Relaxed crystal structures

Hf3CoSi3 (C2/m), relaxed in r2SCAN:
{"group": "C2/m", "cell": {"a": 9.764, "b": 3.823, "c": 12.688, "beta": 110.5}, "sites": [["Hf", "4i", 0.0223, 0, 0.3788], ["Hf", "4i", 0.1055, 0, 0.9191], ["Hf", "4i", 0.247, 0, 0.2261], ["Co", "4i", 0.2597, 0, 0.5896], ["Si", "4i", 0.3663, 0, 0.4523], ["Si", "4i", 0.3848, 0, 0.9248], ["Si", "4i", 0.4601, 0, 0.7618]]}

Co8Si (I4/mmm), relaxed in r2SCAN:
{"group": "I4/mmm", "cell": {"a": 7.435, "c": 3.532}, "sites": [["Co", "8h", 0.3323, 0.3323, 0], ["Co", "8i", 0.3359, 0, 0], ["Si", "2a", 0, 0, 0]]}

SrAl3Si (I4mm), relaxed in r2SCAN:
{"group": "I4mm", "cell": {"a": 4.464, "c": 10.623}, "sites": [["Sr", "2a", 0, 0, 0], ["Al", "2a", 0, 0, 0.3785], ["Al", "4b", 0, 0.5, 0.2453], ["Si", "2a", 0, 0, 0.6187]]}

Ca3AlSi3 (C2/m), relaxed in r2SCAN:
{"group": "C2/m", "cell": {"a": 11.012, "b": 4.42, "c": 13.791, "beta": 109.68}, "sites": [["Ca", "4i", 0.0169, 0, 0.3801], ["Ca", "4i", 0.1066, 0, 0.9242], ["Ca", "4i", 0.2324, 0, 0.2239], ["Al", "4i", 0.2764, 0, 0.6017], ["Si", "4i", 0.3469, 0, 0.4468], ["Si", "4i", 0.4023, 0, 0.9245], ["Si", "4i", 0.4716, 0, 0.7741]]}

Ca3AlSi3 (Imm2), relaxed in r2SCAN:
{"group": "Imm2", "cell": {"a": 4.499, "b": 4.002, "c": 18.066}, "sites": [["Ca", "2b", 0, 0.5, 0], ["Ca", "2a", 0, 0, 0.1918], ["Ca", "2a", 0, 0, 0.822], ["Al", "2b", 0, 0.5, 0.5725], ["Si", "2b", 0, 0.5, 0.4373], ["Si", "2a", 0, 0, 0.3628], ["Si", "2a", 0, 0, 0.6488]]}

Co4Rh4Si (I4/mmm), relaxed in r2SCAN:
{"group": "I4/mmm", "cell": {"a": 8.933, "c": 2.841}, "sites": [["Rh", "8h", 0.3435, 0.3435, 0], ["Co", "8i", 0.3448, 0, 0], ["Si", "2a", 0, 0, 0]]}

Co4Rh4Si (I4/mmm), relaxed in r2SCAN:
{"group": "I4/mmm", "cell": {"a": 7.638, "c": 3.846}, "sites": [["Co", "8h", 0.3335, 0.3335, 0], ["Rh", "8i", 0.3149, 0, 0], ["Si", "2a", 0, 0, 0]]}
